Relaxed surfaces of MgTeO4 (Cmmm)

Miller indices refer to the conventional cell with roughly a = 6.3 Å, b = 6.8 Å, c = 3.1 Å. A slab's termination, or an adsorbate's site, needn't be the most stable one. Unless it was free, the lattice is the bulk crystal's, which may come from another functional.

A (010) slab (5 Mg, 20 O and 5 Te atoms), relaxed in r2SCAN+rVV10:
30
Lattice="3.0679 0 0 0 6.3292 0 0 0 30.4592" pbc="T T F"
O 0 0 7.095
Te 1.534 0 8.326
O 1.534 1.875 8.346
O 1.534 4.454 8.346
Mg 0 3.165 8.542
O 0 0 9.648
O 0 3.165 10.585
Mg 0 0 11.779
O 1.534 1.317 11.835
O 1.534 5.012 11.835
Te 1.534 3.165 11.859
O 0 3.165 13.121
O 0 0 13.954
Te 1.534 0 15.23
O 1.534 1.853 15.23
Mg 0 3.165 15.23
O 1.534 4.476 15.23
O 0 0 16.506
O 0 3.165 17.338
O 1.534 1.317 18.624
Te 1.534 3.165 18.6
O 1.534 5.012 18.624
Mg 0 0 18.68
O 0 3.165 19.874
O 0 0 20.811
Mg 0 3.165 21.918
Te 1.534 0 22.133
O 1.534 1.875 22.113
O 1.534 4.454 22.113
O 0 0 23.365

A (010) slab (7 Mg, 28 O and 7 Te atoms), relaxed in r2SCAN+rVV10 with the first 8 atoms held:
42
Lattice="3.0679 0 0 0 6.3292 0 0 0 37.2566" pbc="T T F"
O 0 0 16.502
O 0 3.165 17.356
Mg 0 0 18.628
O 1.534 1.313 18.628
Te 1.534 3.165 18.628
O 1.534 5.016 18.628
O 0 3.165 19.9
O 0 0 20.755
O 0 0 7.097
Te 1.534 0 8.33
O 1.534 1.875 8.351
O 1.534 4.454 8.351
Mg 0 3.165 8.548
O 0 0 9.651
O 0 3.165 10.593
Mg 0 0 11.781
O 1.534 1.316 11.84
O 1.534 5.013 11.84
Te 1.534 3.165 11.866
O 0 3.165 13.13
O 0 0 13.951
Te 1.534 0 15.225
O 1.534 1.852 15.231
Mg 0 3.165 15.248
O 1.534 4.477 15.231
Te 1.534 0 22.032
O 1.534 1.852 22.025
Mg 0 3.165 22.009
O 1.534 4.477 22.025
O 0 0 23.305
O 0 3.165 24.127
O 1.534 1.316 25.417
Te 1.534 3.165 25.39
O 1.534 5.013 25.417
Mg 0 0 25.476
O 0 3.165 26.664
O 0 0 27.606
Mg 0 3.165 28.709
Te 1.534 0 28.927
O 1.534 1.875 28.906
O 1.534 4.454 28.906
O 0 0 30.159
